Relaxed crystal structures

KBi(IO3)3(OH) (P-1), relaxed in r2SCANh:
{"group": "P-1", "cell": {"a": 7.347, "b": 8.155, "c": 8.885, "alpha": 100.22, "beta": 93.27, "gamma": 107.94}, "sites": [["K", "2i", 0.171, 0.1249, 0.3766], ["Bi", "2i", 0.3693, 0.059, 0.767], ["H", "2i", 0.1947, 0.2767, 0.6843], ["I", "2i", 0.0468, 0.742, 0.0064], ["I", "2i", 0.2296, 0.6545, 0.42], ["I", "2i", 0.4881, 0.6064, 0.8345], ["O", "2i", 0.1267, 0.5764, 0.8931], ["O", "2i", 0.1205, 0.9153, 0.8955], ["O", "2i", 0.1439, 0.159, 0.7019], ["O", "2i", 0.1986, 0.8445, 0.547], ["O", "2i", 0.234, 0.5119, 0.5511], ["O", "2i", 0.2347, 0.8238, 0.1659], ["O", "2i", 0.2799, 0.4036, 0.2188], ["O", "2i", 0.4396, 0.3214, 0.958], ["O", "2i", 0.4856, 0.7539, 0.4084], ["O", "2i", 0.4873, 0.1811, 0.2048]]}

KHI2 (R-3m), relaxed in r2SCANh:
{"group": "R-3m", "cell": {"a": 5.459, "c": 21.369}, "sites": [["K", "3a", 0, 0, 0], ["H", "3b", 0, 0, 0.5], ["I", "6c", 0, 0, 0.4109]]}

KHI2 (Immm), relaxed in r2SCANh:
{"group": "Immm", "cell": {"a": 6.225, "b": 6.507, "c": 7.809}, "sites": [["K", "2a", 0, 0, 0], ["H", "2d", 0.5, 0, 0.5], ["I", "4j", 0.5, 0, 0.2558]]}

KHI2 (Pmmn), relaxed in r2SCANh:
{"group": "Pmmn", "origin": 2, "cell": {"a": 5.972, "b": 6.978, "c": 8.024}, "sites": [["K", "2a", 0.25, 0.25, 0.1257], ["H", "2b", 0.25, 0.75, 0.4022], ["I", "2b", 0.25, 0.75, 0.1099], ["I", "2b", 0.25, 0.75, 0.612]]}

KHI2 (C2/m), relaxed in r2SCANh:
{"group": "C2/m", "cell": {"a": 8.45, "b": 5.838, "c": 7.808, "beta": 121.73}, "sites": [["K", "2a", 0, 0, 0], ["H", "2c", 0, 0, 0.5], ["I", "4i", 0.2401, 0, 0.7401]]}

KHI2 (P21/m), relaxed in r2SCANh:
{"group": "P2_1/m", "cell": {"a": 6.915, "b": 6.018, "c": 7.929, "beta": 106.53}, "sites": [["K", "2e", 0.197, 0.25, 0.3235], ["H", "2e", 0.7127, 0.25, 0.1462], ["I", "2e", 0.7179, 0.25, 0.931], ["I", "2e", 0.7293, 0.25, 0.431]]}

KHI2 (Pmn21), relaxed in r2SCANh:
{"group": "Pmn2_1", "cell": {"a": 5.562, "b": 7.921, "c": 7.061}, "sites": [["K", "2a", 0, 0.1758, 0], ["H", "2a", 0, 0.3675, 0.5872], ["I", "2a", 0, 0.0977, 0.4942], ["I", "2a", 0, 0.5619, 0.6941]]}

KHI2 (P21/c), relaxed in r2SCANh:
{"group": "P2_1/c", "cell": {"a": 7.465, "b": 9.041, "c": 9.242, "beta": 100.82}, "sites": [["K", "4e", 0.1438, 0.0445, 0.2654], ["H", "4e", 0.3927, 0.6894, 0.6345], ["I", "4e", 0.1112, 0.7414, 0.016], ["I", "4e", 0.4124, 0.1178, 0.763]]}

KHI2 (I4/mcm), relaxed in r2SCANh:
{"group": "I4/mcm", "cell": {"a": 8.037, "c": 8.652}, "sites": [["K", "4a", 0, 0, 0.25], ["H", "4d", 0, 0.5, 0], ["I", "8h", 0.1678, 0.6678, 0]]}

KHI2 (Pnnm), relaxed in r2SCANh:
{"group": "Pnnm", "cell": {"a": 7.176, "b": 8.71, "c": 5.263}, "sites": [["K", "2a", 0, 0, 0], ["H", "2c", 0, 0.5, 0], ["I", "4g", 0.2103, 0.3658, 0]]}
